Relaxed structures from a DFT study of gaseous TeCl(SMe); name: chloro(methanethiolato)tellurium

They can include metastable forms and fragments. An ion may have rearranged or come apart. Learned potentials proposed many of the starting structures.

The neutral form of TeCl(SMe) (1 C, 1 Cl, 3 H, 1 S and 1 Te atoms, singlet), relaxed in ωB97X-D3(BJ):
7
pbc="F F F"
Te 0.701 1.407 1.61
Cl -0.975 0.43 2.918
C 0.092 -0.508 -0.932
S -0.266 1.21 -0.483
H -0.403 -1.186 -0.238
H 1.165 -0.691 -0.94
H -0.312 -0.661 -1.935

The cation of TeCl(SMe) (1 C, 1 Cl, 3 H, 1 S and 1 Te atoms, charge +1, doublet), relaxed in ωB97X-D3(BJ):
7
pbc="F F F"
Te 0.441 2.075 1.117
Cl -0.124 0.342 2.447
C -0.101 -0.63 -0.666
S 0.325 1.101 -0.969
H -1.073 -0.705 -0.183
H 0.677 -1.117 -0.08
H -0.145 -1.067 -1.665

The anion of TeCl(SMe) (1 C, 1 Cl, 3 H, 1 S and 1 Te atoms, charge -1, doublet), relaxed in ωB97X-D3(BJ):
7
pbc="F F F"
Te 0.173 1.134 1.673
Cl -0.292 0.687 4.322
C 0.056 -0.495 -1.237
S -0.346 1.191 -0.706
H -0.569 -1.217 -0.71
H 1.103 -0.72 -1.029
H -0.125 -0.581 -2.313

The neutral form of Te(SMe) (1 C, 3 H, 1 S and 1 Te atoms, doublet), relaxed in ωB97X-D3(BJ):
6
pbc="F F F"
Te -2.556 0.614 -0.127
C 0.595 -0.205 -0.064
S -0.529 0.784 0.953
H 0.26 -1.241 -0.099
H 0.651 0.203 -1.071
H 1.579 -0.154 0.408

The cation of Te(SMe) (1 C, 3 H, 1 S and 1 Te atoms, charge +1, triplet), relaxed in ωB97X-D3(BJ):
6
pbc="F F F"
Te -2.535 0.587 -0.15
C 0.592 -0.209 -0.073
S -0.549 0.783 0.944
H 0.275 -1.25 -0.089
H 0.669 0.211 -1.074
H 1.549 -0.121 0.442

The anion of Te(SMe) (1 C, 3 H, 1 S and 1 Te atoms, charge -1, singlet), relaxed in ωB97X-D3(BJ):
6
pbc="F F F"
Te -2.591 0.569 -0.16
C 0.599 -0.192 -0.05
S -0.483 0.819 0.985
H 0.237 -1.222 -0.086
H 0.631 0.202 -1.069
H 1.607 -0.175 0.379
